Relaxed structures: Pn-3m Cu2O(110) on Imma Zn2SnO4(010) [spinel (110)]

2 cells of Cu2O(110) on 1 of Zn2SnO4(010), with [1-10] along [100]; the film is strained by +2.1% and −0.2% in the plane and −1.6% along its normal. The learned potential PET-MAD placed the film on the substrate, for up to three pairs of terminations. DFT then relaxed up to 6 Å on each side of the interface, with the rest of the substrate held and the rest of the film rigid, and the same atoms of each slab alone.

The strained slab of Pn-3m Cu2O(110) alone (64 Cu and 32 O atoms), relaxed in r2SCAN+rVV10:
96
Lattice="5.9844 0 0 0 8.6596 0 0 0 35.84" pbc="T T F"
Cu 5.975 3.444 7.125
Cu 2.982 7.775 7.127
O 4.455 0.234 7.383
O 1.463 2.325 7.38
O 4.503 4.564 7.381
O 1.511 6.655 7.382
Cu 0.104 1.059 7.6
Cu 3.096 1.5 7.601
Cu 2.869 5.389 7.601
Cu 5.862 5.83 7.601
Cu 1.648 3.345 8.955
Cu 4.317 3.543 8.956
Cu 1.325 7.674 8.957
Cu 4.641 7.872 8.957
O 1.474 0.198 10.39
Cu 2.965 1.286 10.39
Cu 5.957 1.273 10.39
O 4.466 2.361 10.39
O 1.498 4.527 10.389
Cu 0.008 5.616 10.39
Cu 3 5.601 10.39
O 4.49 6.69 10.391
Cu 1.486 3.443 11.859
Cu 4.479 3.444 11.861
Cu 1.486 7.773 11.859
Cu 4.479 7.774 11.861
O 4.477 0.209 13.336
Cu 2.979 1.278 13.335
Cu 5.972 1.28 13.336
O 1.484 2.35 13.335
O 4.477 4.539 13.336
Cu 2.979 5.608 13.335
Cu 5.972 5.61 13.336
O 1.484 6.679 13.335
Cu 1.486 3.444 14.812
Cu 4.479 3.443 14.811
Cu 1.486 7.774 14.812
Cu 4.479 7.773 14.811
O 1.485 0.209 16.288
Cu 2.98 1.28 16.287
Cu 5.972 1.278 16.287
O 4.476 2.35 16.287
O 1.485 4.539 16.288
Cu 2.98 5.61 16.287
Cu 5.972 5.608 16.287
O 4.476 6.679 16.287
Cu 1.486 3.443 17.762
Cu 4.479 3.444 17.764
Cu 1.486 7.773 17.762
Cu 4.479 7.774 17.764
O 4.477 0.209 19.239
Cu 2.979 1.278 19.238
Cu 5.972 1.28 19.239
O 1.484 2.35 19.238
O 4.477 4.539 19.239
Cu 2.979 5.608 19.238
Cu 5.972 5.61 19.239
O 1.484 6.679 19.238
Cu 1.486 3.444 20.715
Cu 4.479 3.443 20.714
Cu 1.486 7.774 20.715
Cu 4.479 7.773 20.714
O 1.485 0.209 22.191
Cu 2.98 1.28 22.19
Cu 5.972 1.278 22.189
O 4.476 2.35 22.19
O 1.485 4.539 22.191
Cu 2.98 5.61 22.19
Cu 5.972 5.608 22.189
O 4.476 6.679 22.19
Cu 1.486 3.443 23.665
Cu 4.479 3.444 23.666
Cu 1.486 7.773 23.665
Cu 4.479 7.774 23.666
O 4.476 0.258 25.084
Cu 5.961 1.35 25.12
Cu 2.994 1.355 25.116
O 4.476 4.588 25.084
Cu 2.994 5.685 25.116
Cu 5.961 5.679 25.12
O 1.484 2.413 25.176
O 1.484 6.743 25.176
Cu 4.478 3.305 26.418
Cu 4.478 7.634 26.418
Cu 1.482 3.532 26.658
Cu 1.482 7.862 26.658
Cu 0.056 1.434 27.958
Cu 2.895 1.437 27.954
Cu 0.056 5.764 27.958
Cu 2.895 5.767 27.954
O 1.478 0.329 28.087
O 4.47 2.394 28.061
O 1.478 4.659 28.087
O 4.47 6.724 28.061
Cu 4.464 4.161 28.724
Cu 4.464 8.491 28.724

The interface (64 Cu, 96 O, 16 Sn and 32 Zn atoms), relaxed in r2SCAN+rVV10:
208
Lattice="5.9844 0 0 0 8.6596 0 0 0 60.48" pbc="T T F"
O 0.005 2.157 6.817
O 2.995 2.173 6.813
O 2.994 6.004 6.907
O 0.005 6.984 6.911
Sn 0.003 0.271 7.055
Sn 2.993 4.059 7.053
Zn 1.502 6.497 8.293
Zn 4.493 6.492 8.292
O 1.439 0.024 8.531
O 4.549 0.022 8.528
Zn 2.995 1.258 8.546
Zn 0.001 3.07 8.55
O 1.557 4.306 8.529
O 4.429 4.306 8.53
O 2.991 6.412 9.846
O 5.983 6.577 9.846
Sn 2.993 4.396 10.07
Sn 0 8.593 10.069
O 0 1.984 10.184
O 2.993 2.345 10.181
Zn 1.499 2.163 11.6
Zn 4.491 2.166 11.601
O 1.59 4.351 11.61
O 4.395 4.352 11.61
Zn 0.001 5.582 11.569
Zn 2.993 7.408 11.57
O 1.402 8.638 11.61
O 4.583 8.639 11.609
O 0 2.038 13.052
O 2.992 2.292 13.052
Sn 0 0 13.158
Sn 2.992 4.33 13.158
O 2.992 6.368 13.263
O 0 6.622 13.263
Zn 2.992 1.222 14.717
Zn 0 3.108 14.717
O 1.593 4.335 14.717
O 4.391 4.335 14.717
Zn 1.496 6.495 14.717
Zn 4.488 6.495 14.717
O 1.399 8.654 14.717
O 4.585 8.654 14.717
O 2.992 6.368 16.17
O 0 6.622 16.17
Sn 0 0 16.276
Sn 2.992 4.33 16.276
O 0 2.038 16.381
O 2.992 2.292 16.381
O 1.399 0.006 17.835
O 4.585 0.006 17.835
Zn 1.496 2.165 17.835
Zn 4.488 2.165 17.835
O 1.593 4.324 17.835
O 4.391 4.324 17.835
Zn 0 5.552 17.835
Zn 2.992 7.438 17.835
O 0 2.038 19.288
O 2.992 2.292 19.288
Sn 0 0 19.394
Sn 2.992 4.33 19.394
O 2.992 6.368 19.499
O 0 6.622 19.499
Zn 2.992 1.222 20.953
Zn 0 3.108 20.953
O 1.593 4.335 20.953
O 4.391 4.335 20.953
Zn 1.496 6.495 20.953
Zn 4.488 6.495 20.953
O 1.399 8.654 20.953
O 4.585 8.654 20.953
O 2.992 6.368 22.406
O 0 6.622 22.406
Sn 0 0 22.512
Sn 2.992 4.33 22.512
O 0 2.038 22.617
O 2.992 2.292 22.617
O 1.399 0.006 24.071
O 4.585 0.006 24.071
Zn 1.496 2.165 24.071
Zn 4.488 2.165 24.071
O 1.593 4.324 24.071
O 4.391 4.324 24.071
Zn 0 5.552 24.071
Zn 2.992 7.438 24.071
O 0.003 2.044 25.514
O 2.994 2.291 25.519
Sn 0.001 0.013 25.645
Sn 2.989 4.33 25.622
O 2.982 6.367 25.712
O 0 6.63 25.722
Zn 5.98 3.142 27.14
Zn 4.492 6.515 27.133
Zn 2.982 1.175 27.151
O 1.599 4.342 27.165
O 4.398 4.359 27.163
Zn 1.468 6.493 27.159
O 4.588 8.646 27.183
O 1.363 8.652 27.223
O 2.993 6.373 28.547
Sn 3.018 4.348 28.739
O 5.975 6.625 28.653
O 5.905 2.068 28.815
O 2.978 2.3 28.788
Sn 5.942 8.647 28.844
Zn 1.416 2.34 30.024
Zn 2.986 7.616 29.983
O 4.479 0.104 30.213
O 1.475 0.161 30.216
Zn 4.425 2.115 30.229
O 1.551 4.321 30.169
Zn 5.91 5.379 30.152
O 4.332 4.239 30.294
Cu 2.938 5.279 31.525
Cu 1.945 0.97 31.919
O 5.846 6.128 32.056
O 5.291 1.964 32.188
Cu 4.341 7.152 32.372
Cu 1.407 7.025 32.507
Cu 0.783 2.973 32.57
Cu 3.731 2.774 32.722
O 2.855 8.114 32.83
O 2.313 3.903 32.877
Cu 5.587 0.888 33.67
Cu 5.655 5.196 33.663
Cu 2.6 5.179 34.14
Cu 2.808 0.722 34.183
O 5.776 8.566 35.238
O 5.623 4.23 35.255
Cu 1.124 3.138 35.442
Cu 4.13 3.16 35.421
Cu 1.271 7.484 35.402
Cu 4.298 7.479 35.407
O 2.638 2.07 35.453
O 2.783 6.431 35.475
Cu 2.707 0.867 36.821
Cu 5.699 0.867 36.822
Cu 2.707 5.196 36.821
Cu 5.699 5.197 36.822
O 5.698 1.962 38.298
Cu 1.208 3.033 38.298
Cu 4.2 3.031 38.297
O 2.705 4.103 38.297
O 5.698 6.291 38.298
Cu 1.208 7.363 38.298
Cu 4.2 7.361 38.297
O 2.705 8.432 38.297
Cu 2.707 0.867 39.774
Cu 5.699 0.867 39.772
Cu 2.707 5.197 39.774
Cu 5.699 5.196 39.772
O 2.706 1.962 41.249
Cu 1.208 3.031 41.248
Cu 4.2 3.033 41.249
O 5.697 4.103 41.249
O 2.706 6.291 41.249
Cu 1.208 7.361 41.248
Cu 4.2 7.363 41.249
O 5.697 8.432 41.249
Cu 2.707 0.867 42.724
Cu 5.699 0.867 42.725
Cu 2.707 5.196 42.724
Cu 5.699 5.197 42.725
O 5.698 1.962 44.201
Cu 1.208 3.033 44.201
Cu 4.2 3.031 44.2
O 2.705 4.103 44.2
O 5.698 6.291 44.201
Cu 1.208 7.363 44.201
Cu 4.2 7.361 44.2
O 2.705 8.432 44.2
Cu 2.707 0.867 45.677
Cu 5.699 0.867 45.675
Cu 2.707 5.197 45.677
Cu 5.699 5.196 45.675
O 2.706 1.962 47.152
Cu 1.208 3.031 47.151
Cu 4.2 3.033 47.152
O 5.697 4.103 47.152
O 2.706 6.291 47.152
Cu 1.208 7.361 47.151
Cu 4.2 7.363 47.152
O 5.697 8.432 47.152
Cu 2.707 0.867 48.627
Cu 5.699 0.867 48.628
Cu 2.707 5.196 48.627
Cu 5.699 5.197 48.628
O 5.697 2.011 50.045
O 5.697 6.341 50.045
Cu 1.198 3.103 50.082
Cu 4.215 3.108 50.078
O 2.705 4.166 50.138
Cu 1.198 7.432 50.082
Cu 4.215 7.438 50.078
O 2.705 8.495 50.138
Cu 5.699 0.728 51.38
Cu 5.699 5.057 51.38
Cu 2.703 0.955 51.62
Cu 2.703 5.285 51.62
Cu 1.277 3.187 52.92
Cu 4.116 3.19 52.915
Cu 1.277 7.517 52.92
Cu 4.116 7.519 52.915
O 2.698 2.082 53.049
O 5.69 4.147 53.023
O 2.698 6.412 53.049
O 5.69 8.477 53.023
Cu 5.685 1.584 53.686
Cu 5.685 5.914 53.686
